Relaxed structures from a DFT study of MeOH adsorbed on amorphous HfO2 with 6.7 OH per nm²

They can include metastable forms and reference structures, such as a clean host or a free molecule. Learned potentials proposed many of the starting structures, and made any amorphous part.

A slab (CH18Hf28O64), relaxed in r2SCAN+rVV10 with the first 49 atoms held:
111
Lattice="11.0452 0 0 -0.3012 10.8186 0 0 0 30" pbc="T T F"
H 3.936 6.808 5
O 4.146 7.473 5.655
H 0.503 1.544 6.021
H 2.618 3.776 6.006
O 1.034 0.885 6.479
O 1.971 3.436 6.627
H 6.892 8.544 6.691
O 1.544 9.102 6.869
O 9.528 8.735 7.066
Hf 3.057 7.979 7.209
H 4.377 10.627 7.22
O 2.018 6.307 7.3
O 4.565 9.685 7.311
O 6.901 8.257 7.61
Hf -0.088 9.996 7.559
O 10.165 4.413 7.75
Hf 2.333 1.742 7.914
O 4.261 1.958 7.916
Hf 1.026 4.792 7.981
H 6.879 6.044 7.958
O 9.872 0.572 8.287
O 6.962 5.309 8.578
O 7.571 2.533 8.751
Hf 8.725 8.243 8.782
O 1.72 0.124 8.932
Hf 5.617 9.168 9.042
O 1.548 3.061 9.13
Hf 8.717 4.309 9.109
O 3.958 7.954 9.117
Hf 5.618 2.347 9.356
O 9.403 6.454 9.389
O 10.53 9.066 9.431
O 5.564 0.263 9.567
Hf 8.797 1.012 9.78
O 7.66 9.826 9.836
O 0.983 5.385 9.872
O 5.046 4.194 9.951
O 6.887 7.56 9.973
O 9.74 2.813 10.215
Hf 6.206 5.764 10.69
O 1.466 8.172 10.661
Hf 0.733 10.249 10.7
Hf -0.152 6.857 10.828
Hf 0.517 3.438 10.92
O 7.726 4.499 10.956
O 4.279 2.079 11.061
O 6.846 1.814 11.203
Hf 3.387 7.977 11.179
O 5.192 9.052 11.168
O 9.966 0.166 11.26
O 0.986 1.483 11.34
O 4.171 6.115 11.329
Hf 5.169 0.301 11.634
O 10.297 5.04 11.598
O 2.798 10.175 11.553
Hf 4.014 3.998 11.738
O 9.414 8.102 11.782
Hf 7.387 8.68 11.756
O 2.083 3.873 12.167
O 6.782 6.86 12.481
O 6.691 10.451 12.491
Hf 7.476 3.141 12.616
O 5.752 4.246 12.584
O 0.457 9.911 12.732
O 0.392 6.876 12.916
Hf 10.791 1.07 12.99
O 8.86 1.733 13.244
O -0.076 3.162 13.241
O 3.013 8.107 13.243
O 4.426 0.176 13.525
Hf 10.192 5.163 13.582
Hf 10.152 8.606 13.744
O 8.266 4.686 13.808
H 5.713 4.95 13.823
O 7.976 8.786 13.842
Hf 2.254 10.094 13.754
O 3.16 5.191 14.038
Hf 7.917 0.142 14.135
O 1.576 1.233 14.074
O 6.566 1.886 14.094
Hf 1.846 3.338 14.169
O 3.893 2.866 14.344
Hf 1.907 6.81 14.363
O 9.639 10.54 14.4
Hf 7.37 6.749 14.463
O 9.447 6.861 14.601
O 0.711 5.064 14.843
O 5.783 5.368 14.758
O 0.996 8.618 14.875
Hf 4.951 1.31 15.099
O 6.113 7.983 15.512
H 5.255 7.61 15.74
O 3.121 10.666 15.709
O 6.228 10.681 15.67
Hf 4.19 4.628 15.769
H 6.081 9.697 15.773
O 3.04 6.493 16.167
O 2.325 3.62 16.27
H 8.219 3.922 16.361
H 2.505 10.739 16.443
O 5.062 2.794 16.604
H 1.644 4.213 16.606
H 9.536 5.098 16.622
O 7.668 5.922 16.58
C 8.52 4.822 16.906
H 6.757 5.712 16.933
H 2.964 6.97 16.996
H 5.503 2.959 17.44
O 5.202 5.29 17.459
H 8.487 4.64 17.982
H 4.977 6.079 17.954

A slab (CH18Hf28O64), relaxed in r2SCAN+rVV10 with the first 49 atoms held:
111
Lattice="11.0452 0 0 -0.3012 10.8186 0 0 0 30" pbc="T T F"
H 3.936 6.808 5
O 4.146 7.473 5.655
H 0.503 1.544 6.021
H 2.618 3.776 6.006
O 1.034 0.885 6.479
O 1.971 3.436 6.627
H 6.892 8.544 6.691
O 1.544 9.102 6.869
O 9.528 8.735 7.066
Hf 3.057 7.979 7.209
H 4.377 10.627 7.22
O 2.018 6.307 7.3
O 4.565 9.685 7.311
O 6.901 8.257 7.61
Hf -0.088 9.996 7.559
O 10.165 4.413 7.75
Hf 2.333 1.742 7.914
O 4.261 1.958 7.916
Hf 1.026 4.792 7.981
H 6.879 6.044 7.958
O 9.872 0.572 8.287
O 6.962 5.309 8.578
O 7.571 2.533 8.751
Hf 8.725 8.243 8.782
O 1.72 0.124 8.932
Hf 5.617 9.168 9.042
O 1.548 3.061 9.13
Hf 8.717 4.309 9.109
O 3.958 7.954 9.117
Hf 5.618 2.347 9.356
O 9.403 6.454 9.389
O 10.53 9.066 9.431
O 5.564 0.263 9.567
Hf 8.797 1.012 9.78
O 7.66 9.826 9.836
O 0.983 5.385 9.872
O 5.046 4.194 9.951
O 6.887 7.56 9.973
O 9.74 2.813 10.215
Hf 6.206 5.764 10.69
O 1.466 8.172 10.661
Hf 0.733 10.249 10.7
Hf -0.152 6.857 10.828
Hf 0.517 3.438 10.92
O 7.726 4.499 10.956
O 4.279 2.079 11.061
O 6.846 1.814 11.203
Hf 3.387 7.977 11.179
O 5.192 9.052 11.168
O 9.965 0.164 11.261
O 0.984 1.48 11.34
O 4.171 6.115 11.328
Hf 5.168 0.302 11.633
O 10.3 5.04 11.598
O 2.798 10.175 11.553
Hf 4.016 4.002 11.744
O 9.414 8.099 11.781
Hf 7.383 8.679 11.756
O 2.086 3.861 12.165
O 6.773 6.864 12.485
O 6.688 10.451 12.493
Hf 7.479 3.14 12.617
O 5.755 4.246 12.597
O 0.458 9.91 12.731
O 0.394 6.875 12.915
Hf 10.789 1.068 12.989
O 8.858 1.728 13.244
O -0.076 3.158 13.236
O 3.014 8.106 13.245
O 4.426 0.177 13.525
Hf 10.2 5.157 13.583
Hf 10.154 8.607 13.737
O 8.275 4.69 13.786
H 5.742 4.949 13.839
O 7.969 8.779 13.834
Hf 2.255 10.09 13.753
O 3.171 5.188 14.014
Hf 7.917 0.14 14.135
O 1.573 1.23 14.075
O 6.565 1.881 14.097
Hf 1.846 3.331 14.166
O 3.891 2.865 14.345
Hf 1.911 6.809 14.369
O 9.637 10.534 14.399
Hf 7.4 6.733 14.463
O 9.463 6.864 14.607
O 0.725 5.057 14.834
O 5.805 5.375 14.774
O 0.997 8.618 14.871
Hf 4.949 1.31 15.098
Hf 4.187 4.644 15.748
O 6.312 7.962 15.691
O 3.119 10.669 15.71
O 6.237 10.689 15.685
H 6.126 9.71 15.837
O 2.963 6.427 16.19
O 2.34 3.618 16.267
H 5.735 7.483 16.299
H 2.501 10.744 16.441
O 7.767 5.75 16.532
O 5.055 2.804 16.613
H 1.665 4.223 16.598
H 6.859 5.595 16.919
H 3.195 7.011 16.914
H 9.575 6.494 17.11
H 5.734 2.971 17.271
O 5.255 5.471 17.359
C 8.563 6.43 17.505
H 8.181 7.439 17.684
H 5.011 5.417 18.284
H 8.568 5.865 18.439

A slab (CH18Hf28O64), relaxed in r2SCAN+rVV10 with the first 49 atoms held:
111
Lattice="11.0452 0 0 -0.3012 10.8186 0 0 0 30" pbc="T T F"
H 3.936 6.808 5
O 4.146 7.473 5.655
H 0.503 1.544 6.021
H 2.618 3.776 6.006
O 1.034 0.885 6.479
O 1.971 3.436 6.627
H 6.892 8.544 6.691
O 1.544 9.102 6.869
O 9.528 8.735 7.066
Hf 3.057 7.979 7.209
H 4.377 10.627 7.22
O 2.018 6.307 7.3
O 4.565 9.685 7.311
O 6.901 8.257 7.61
Hf -0.088 9.996 7.559
O 10.165 4.413 7.75
Hf 2.333 1.742 7.914
O 4.261 1.958 7.916
Hf 1.026 4.792 7.981
H 6.879 6.044 7.958
O 9.872 0.572 8.287
O 6.962 5.309 8.578
O 7.571 2.533 8.751
Hf 8.725 8.243 8.782
O 1.72 0.124 8.932
Hf 5.617 9.168 9.042
O 1.548 3.061 9.13
Hf 8.717 4.309 9.109
O 3.958 7.954 9.117
Hf 5.618 2.347 9.356
O 9.403 6.454 9.389
O 10.53 9.066 9.431
O 5.564 0.263 9.567
Hf 8.797 1.012 9.78
O 7.66 9.826 9.836
O 0.983 5.385 9.872
O 5.046 4.194 9.951
O 6.887 7.56 9.973
O 9.74 2.813 10.215
Hf 6.206 5.764 10.69
O 1.466 8.172 10.661
Hf 0.733 10.249 10.7
Hf -0.152 6.857 10.828
Hf 0.517 3.438 10.92
O 7.726 4.499 10.956
O 4.279 2.079 11.061
O 6.846 1.814 11.203
Hf 3.387 7.977 11.179
O 5.192 9.052 11.168
O 9.968 0.173 11.257
O 0.997 1.49 11.347
O 4.184 6.123 11.345
O 2.791 10.188 11.549
Hf 5.149 0.295 11.635
O 10.285 5.046 11.604
Hf 7.389 8.703 11.739
Hf 4.042 3.964 11.82
O 9.415 8.106 11.794
O 2.076 3.981 12.145
O 6.766 6.895 12.472
O 6.699 10.468 12.477
Hf 7.495 3.137 12.572
O 5.818 4.306 12.595
O 0.452 9.917 12.731
O 0.391 6.876 12.927
Hf 10.787 1.069 12.99
O -0.062 3.161 13.206
O 3.006 8.122 13.247
O 8.862 1.741 13.264
O 4.464 0.088 13.535
Hf 10.24 5.159 13.591
Hf 10.16 8.617 13.754
O 7.945 8.787 13.838
Hf 2.254 10.095 13.765
O 3.877 2.816 13.92
O 8.303 4.661 13.884
H 5.814 4.92 13.89
O 6.55 1.901 14.034
Hf 7.895 0.152 14.137
O 1.55 1.238 14.082
Hf 1.877 3.33 14.108
O 3.231 5.258 14.071
Hf 1.918 6.821 14.38
Hf 7.43 6.756 14.395
O 9.619 10.538 14.395
O 9.47 6.851 14.619
O 0.764 5.026 14.825
O 5.898 5.367 14.818
O 0.991 8.646 14.865
Hf 4.88 1.435 14.993
H 7.873 4.007 15.51
O 3.093 10.8 15.7
O 6.209 10.813 15.691
Hf 4.223 4.837 15.839
O 6.65 7.705 15.958
H 6.079 9.908 16.025
H 9.103 2.108 16.085
O 2.539 3.492 16.165
O 2.887 6.524 16.219
H 2.767 0.116 16.415
O 5.192 2.999 16.407
O 7.801 3.71 16.444
H 6.158 3.158 16.549
H 6.081 7.209 16.571
C 8.977 2.976 16.746
H 9.871 3.607 16.656
H 1.849 3.915 16.691
H 3.053 7.034 17.015
O 4.967 5.755 17.468
H 8.899 2.623 17.773
H 5.686 5.325 17.94
